Relaxed surfaces of Pd4S (P-421c)

Miller indices refer to the conventional cell with roughly a = 5.2 Å, c = 5.6 Å. A slab's termination, or an adsorbate's site, needn't be the most stable one. Unless it was free, the lattice is the bulk crystal's, which may come from another functional.

A (112) slab with OH added as an adsorbate (1 H, 1 O, 32 Pd and 8 S atoms), relaxed in RPBE with the first 20 atoms held:
42
Lattice="7.3901 0 0 0 9.3514 0 0 0 22.0463" pbc="T T F"
S 0.077 0.06 5.984
S 7.313 4.736 5.984
Pd 4.259 2.878 6.248
Pd 3.131 7.554 6.248
Pd 2.241 0.892 6.385
Pd 7.078 2.42 6.45
Pd 5.149 5.568 6.385
Pd 0.312 7.095 6.45
Pd 5.263 0.171 6.821
Pd 2.127 4.847 6.821
S 3.695 1.756 8.154
S 3.695 6.431 8.154
Pd 6.961 4.655 8.394
Pd 0.43 9.331 8.394
Pd 1.55 2.646 8.601
Pd 5.84 7.322 8.601
Pd 4.125 4.186 8.758
Pd 3.265 8.861 8.758
Pd 5.84 1.967 9.128
Pd 1.55 6.643 9.128
S 0.01 3.539 10.435
S 0.059 8.24 10.463
Pd 3.254 1.81 10.689
Pd 2.137 4.397 10.738
Pd 5.251 9.03 10.869
Pd 0.411 1.26 11.042
Pd 6.987 5.995 10.978
Pd 4.129 6.251 11.214
Pd 5.288 3.669 11.343
Pd 2.293 8.443 11.401
S 3.711 0.631 12.603
Pd 0.35 3.543 12.793
Pd 7.231 8.269 12.853
Pd 1.653 6.126 12.974
Pd 3.271 3.551 13.214
Pd 5.595 1.431 13.434
S 3.842 5.74 13.481
Pd 6.104 5.671 13.543
Pd 4.47 7.986 13.493
Pd 1.811 1.203 13.584
O 0.016 2.039 14.484
H 7.369 2.304 15.415

A (112) slab with OH added as an adsorbate (1 H, 1 O, 32 Pd and 8 S atoms), relaxed in RPBE with the first 20 atoms held:
42
Lattice="7.3901 0 0 0 9.3514 0 0 0 22.0463" pbc="T T F"
Pd 1.407 0.945 5.99
Pd 5.984 5.621 5.99
Pd 3.184 3.157 6.32
Pd 4.207 7.833 6.32
Pd 5.784 1.459 6.489
Pd 1.606 6.134 6.489
S 3.585 0.77 6.701
Pd 0.332 3.519 6.69
S 3.805 5.445 6.701
Pd 7.058 8.195 6.69
Pd 5.246 3.723 8.154
Pd 2.145 8.398 8.154
Pd 0.43 1.266 8.524
Pd 6.961 5.941 8.524
Pd 2.145 4.402 8.681
Pd 5.246 9.077 8.681
Pd 3.265 1.735 8.888
Pd 4.125 6.411 8.888
S 0 3.511 9.128
S 0 8.187 9.128
Pd 5.817 1.935 10.432
Pd 1.529 6.638 10.44
Pd 4.133 4.211 10.729
Pd 3.287 8.859 10.71
Pd 1.635 2.598 10.969
Pd 5.806 7.26 10.989
Pd 6.989 4.612 11.175
Pd 0.401 9.311 11.181
S 3.691 6.404 11.349
S 3.747 1.662 11.502
Pd 5.227 0.116 12.739
Pd 2.131 4.846 12.654
Pd 7.084 2.385 13.053
Pd 0.285 7.086 13.099
Pd 2.234 0.804 13.21
Pd 3.115 7.525 13.239
Pd 4.137 2.909 13.318
Pd 5.147 5.577 13.263
S 7.37 4.727 13.525
S 0.047 0.052 13.592
O 4.547 4.21 14.924
H 3.7 4.546 15.268

A (112) slab with OH added as an adsorbate (1 H, 1 O, 32 Pd and 8 S atoms), relaxed in RPBE with the first 20 atoms held:
42
Lattice="7.3901 0 0 0 9.3514 0 0 0 22.0463" pbc="T T F"
S 0.077 0.06 5.984
S 7.313 4.736 5.984
Pd 4.259 2.878 6.248
Pd 3.131 7.554 6.248
Pd 2.241 0.892 6.385
Pd 7.078 2.42 6.45
Pd 5.149 5.568 6.385
Pd 0.312 7.095 6.45
Pd 5.263 0.171 6.821
Pd 2.127 4.847 6.821
S 3.695 1.756 8.154
S 3.695 6.431 8.154
Pd 6.961 4.655 8.394
Pd 0.43 9.331 8.394
Pd 1.55 2.646 8.601
Pd 5.84 7.322 8.601
Pd 4.125 4.186 8.758
Pd 3.265 8.861 8.758
Pd 5.84 1.967 9.128
Pd 1.55 6.643 9.128
S 7.294 3.63 10.544
S 0.079 8.287 10.475
Pd 2.076 4.389 10.72
Pd 4.028 6.446 10.731
Pd 5.306 9.047 10.727
Pd 3.316 1.774 10.768
Pd 0.437 1.355 11.05
Pd 6.955 6.08 11.009
Pd 5.137 3.931 11.387
Pd 2.217 8.539 11.425
S 3.41 0.686 12.859
Pd 5.529 1.503 12.877
Pd 0.156 3.565 12.879
Pd 1.712 6.148 12.907
Pd 7.189 8.389 12.868
S 3.962 5.569 12.954
Pd 3.097 3.419 13.187
Pd 4.366 7.936 13.206
Pd 6.135 5.849 13.615
Pd 1.482 1.289 13.803
O 0.193 2.654 14.851
H 6.693 2.325 15.076

A (112) slab (32 Pd and 8 S atoms), relaxed in RPBE with the first 20 atoms held:
40
Lattice="7.3901 0 0 0 9.3514 0 0 0 22.0463" pbc="T T F"
S 0.077 0.06 5.984
S 7.313 4.736 5.984
Pd 4.259 2.878 6.248
Pd 3.131 7.554 6.248
Pd 2.241 0.892 6.385
Pd 7.078 2.42 6.45
Pd 5.149 5.568 6.385
Pd 0.312 7.095 6.45
Pd 5.263 0.171 6.821
Pd 2.127 4.847 6.821
S 3.695 1.756 8.154
S 3.695 6.431 8.154
Pd 6.961 4.655 8.394
Pd 0.43 9.331 8.394
Pd 1.55 2.646 8.601
Pd 5.84 7.322 8.601
Pd 4.125 4.186 8.758
Pd 3.265 8.861 8.758
Pd 5.84 1.967 9.128
Pd 1.55 6.643 9.128
S 7.27 3.582 10.475
S 0.12 8.258 10.475
Pd 3.375 1.759 10.75
Pd 2.059 4.367 10.738
Pd 4.015 6.441 10.75
Pd 5.332 9.043 10.737
Pd 0.443 1.363 10.981
Pd 6.942 6.04 10.979
Pd 5.153 3.911 11.453
Pd 2.232 8.583 11.456
Pd 0.23 3.636 12.849
Pd 7.151 8.317 12.846
Pd 5.692 1.485 12.907
Pd 1.69 6.154 12.914
S 3.464 0.867 12.966
S 3.92 5.544 12.962
Pd 3.059 3.313 13.214
Pd 4.323 7.986 13.215
Pd 1.286 1.161 13.602
Pd 6.099 5.837 13.599

A (112) slab with OH added as an adsorbate (1 H, 1 O, 32 Pd and 8 S atoms), relaxed in RPBE with the first 20 atoms held:
42
Lattice="7.3901 0 0 0 9.3514 0 0 0 22.0463" pbc="T T F"
S 0.077 0.06 5.984
S 7.313 4.736 5.984
Pd 4.259 2.878 6.248
Pd 3.131 7.554 6.248
Pd 2.241 0.892 6.385
Pd 7.078 2.42 6.45
Pd 5.149 5.568 6.385
Pd 0.312 7.095 6.45
Pd 5.263 0.171 6.821
Pd 2.127 4.847 6.821
S 3.695 1.756 8.154
S 3.695 6.431 8.154
Pd 6.961 4.655 8.394
Pd 0.43 9.331 8.394
Pd 1.55 2.646 8.601
Pd 5.84 7.322 8.601
Pd 4.125 4.186 8.758
Pd 3.265 8.861 8.758
Pd 5.84 1.967 9.128
Pd 1.55 6.643 9.128
S 0.059 3.561 10.434
S 7.319 8.251 10.477
Pd 5.164 9.119 10.746
Pd 2.218 4.435 10.755
Pd 0.444 1.303 10.987
Pd 6.966 5.995 10.956
Pd 3.215 1.804 11.331
Pd 5.292 3.795 11.268
Pd 4.137 6.461 11.277
Pd 2.131 8.441 11.267
Pd 0.469 3.585 12.798
Pd 7.032 8.305 12.821
Pd 5.833 1.617 12.943
Pd 1.56 6.209 12.967
Pd 3.404 4.02 13.338
Pd 4.088 8.662 13.32
Pd 5.949 5.679 13.48
Pd 1.564 0.907 13.607
S 3.667 1.708 13.604
S 3.76 6.365 13.581
O 0.213 9.022 14.761
H 6.863 0.179 15.136

A (112) slab with OH added as an adsorbate (1 H, 1 O, 32 Pd and 8 S atoms), relaxed in RPBE with the first 20 atoms held:
42
Lattice="7.3901 0 0 0 9.3514 0 0 0 22.0463" pbc="T T F"
S 0.077 0.06 5.984
S 7.313 4.736 5.984
Pd 4.259 2.878 6.248
Pd 3.131 7.554 6.248
Pd 2.241 0.892 6.385
Pd 7.078 2.42 6.45
Pd 5.149 5.568 6.385
Pd 0.312 7.095 6.45
Pd 5.263 0.171 6.821
Pd 2.127 4.847 6.821
S 3.695 1.756 8.154
S 3.695 6.431 8.154
Pd 6.961 4.655 8.394
Pd 0.43 9.331 8.394
Pd 1.55 2.646 8.601
Pd 5.84 7.322 8.601
Pd 4.125 4.186 8.758
Pd 3.265 8.861 8.758
Pd 5.84 1.967 9.128
Pd 1.55 6.643 9.128
S 0.04 3.555 10.429
S 7.328 8.25 10.466
Pd 2.199 4.417 10.741
Pd 5.172 9.102 10.746
Pd 6.94 5.998 10.946
Pd 0.451 1.316 10.991
Pd 5.279 3.793 11.273
Pd 4.108 6.445 11.297
Pd 2.13 8.45 11.266
Pd 3.23 1.795 11.358
Pd 0.44 3.602 12.795
Pd 7.035 8.33 12.821
Pd 5.831 1.614 12.947
Pd 1.545 6.221 12.946
Pd 3.357 4.04 13.315
Pd 4.099 8.662 13.311
Pd 5.935 5.708 13.476
Pd 1.607 0.866 13.602
S 3.681 1.739 13.632
S 3.739 6.376 13.612
O 0.164 9.064 14.763
H 0.68 8.355 15.188

A (100) slab with OH added as an adsorbate (1 H, 1 O, 16 Pd and 4 S atoms), relaxed in RPBE with the first 12 atoms held:
22
Lattice="5.2256 0 0 0 5.7302 0 0 0 23.9387" pbc="T T F"
S 2.664 2.839 6.032
Pd 3.893 0.943 6.713
Pd 4.465 3.787 7.134
Pd 1.882 4.701 7.3
Pd 1.332 1.872 7.655
S 0.045 5.697 8.421
Pd 3.825 1.966 9.295
Pd 3.405 4.831 9.715
Pd 0.793 3.764 9.903
Pd 1.213 0.899 10.323
S 2.613 2.865 11.116
Pd 4.013 0.899 11.908
Pd 4.42 3.762 12.293
Pd 1.761 4.858 12.496
Pd 1.416 2.002 12.909
S 5.167 5.708 13.74
Pd 3.094 0.137 14.715
Pd 3.25 2.993 14.658
Pd 0.607 4.14 15.203
Pd 0.528 1.374 15.396
O 0.832 2.819 16.894
H 1.744 2.816 17.235

A (100) slab with OH added as an adsorbate (1 H, 1 O, 16 Pd and 4 S atoms), relaxed in RPBE with the first 12 atoms held:
22
Lattice="5.2256 0 0 0 5.7302 0 0 0 23.9387" pbc="T T F"
S 2.664 2.839 6.032
Pd 3.893 0.943 6.713
Pd 4.465 3.787 7.134
Pd 1.882 4.701 7.3
Pd 1.332 1.872 7.655
S 0.045 5.697 8.421
Pd 3.825 1.966 9.295
Pd 3.405 4.831 9.715
Pd 0.793 3.764 9.903
Pd 1.213 0.899 10.323
S 2.613 2.865 11.116
Pd 4.013 0.899 11.908
Pd 4.42 3.755 12.299
Pd 1.767 4.853 12.491
Pd 1.418 2 12.913
S 5.183 5.719 13.73
Pd 3.105 0.125 14.709
Pd 3.27 2.986 14.669
Pd 0.601 4.145 15.199
Pd 0.51 1.375 15.403
O 0.942 2.825 16.881
H 0.171 2.933 17.466

A (112) slab with H added as an adsorbate (1 H, 32 Pd and 8 S atoms), relaxed in r2SCAN with the first 20 atoms held:
41
Lattice="7.2838 0 0 0 9.198 0 0 0 21.9186" pbc="T T F"
S 0.073 0.037 5.967
S 7.21 4.636 5.967
Pd 4.209 2.832 6.234
Pd 3.075 7.431 6.234
Pd 2.214 0.878 6.374
Pd 6.963 2.357 6.449
Pd 5.069 5.477 6.374
Pd 0.321 6.956 6.449
Pd 5.171 0.156 6.81
Pd 2.113 4.755 6.81
S 3.642 1.715 8.114
S 3.642 6.314 8.114
Pd 6.851 4.571 8.338
Pd 0.432 9.17 8.338
Pd 1.516 2.599 8.553
Pd 5.767 7.198 8.553
Pd 4.074 4.089 8.709
Pd 3.21 8.688 8.709
Pd 5.767 1.914 9.081
Pd 1.516 6.513 9.081
S 7.211 8.103 10.345
S 0.076 3.502 10.373
Pd 2.195 4.353 10.695
Pd 5.095 8.966 10.692
Pd 0.407 1.246 10.857
Pd 6.868 5.854 10.853
Pd 4.061 6.345 10.881
Pd 3.186 1.733 11.023
Pd 5.212 3.656 11.187
Pd 2.048 8.242 11.211
Pd 0.49 3.439 12.708
Pd 6.761 8.091 12.755
Pd 5.78 1.506 12.882
Pd 1.472 6.086 12.949
Pd 3.379 3.845 13.188
S 3.752 6.138 13.168
Pd 3.902 8.443 13.186
Pd 1.388 0.853 13.335
S 3.543 1.545 13.301
Pd 5.923 5.429 13.342
H 7.222 6.627 13.729

A (112) slab with H added as an adsorbate (1 H, 32 Pd and 8 S atoms), relaxed in r2SCAN with the first 20 atoms held:
41
Lattice="7.2838 0 0 0 9.198 0 0 0 21.9186" pbc="T T F"
Pd 1.375 0.889 6.005
Pd 5.909 5.488 6.005
Pd 3.124 3.053 6.327
Pd 4.159 7.652 6.327
Pd 5.713 1.413 6.502
Pd 1.57 6.012 6.502
S 3.538 0.707 6.697
Pd 0.336 3.428 6.686
S 3.746 5.306 6.697
Pd 6.948 8.027 6.686
Pd 5.158 3.63 8.114
Pd 2.125 8.229 8.114
Pd 0.432 1.205 8.485
Pd 6.851 5.804 8.485
Pd 2.125 4.314 8.642
Pd 5.158 8.913 8.642
Pd 3.21 1.688 8.857
Pd 4.074 6.287 8.857
S 0 3.43 9.081
S 0 8.029 9.081
Pd 5.777 1.886 10.368
Pd 1.515 6.46 10.376
Pd 4.06 4.093 10.65
Pd 3.221 8.667 10.615
Pd 1.571 2.576 10.873
Pd 5.736 7.158 10.891
Pd 6.898 4.526 11.126
Pd 0.417 9.118 11.105
S 3.656 1.603 11.308
S 3.636 6.261 11.274
Pd 5.16 0.144 12.604
Pd 2.136 4.709 12.694
Pd 2.228 0.821 13.038
Pd 7.019 2.319 12.965
Pd 0.275 6.905 12.969
Pd 5.025 5.436 13.084
Pd 3.055 7.415 13.117
Pd 4.253 2.774 13.179
S 7.187 4.603 13.493
S 0.074 9.194 13.481
H 3.615 4.384 13.665
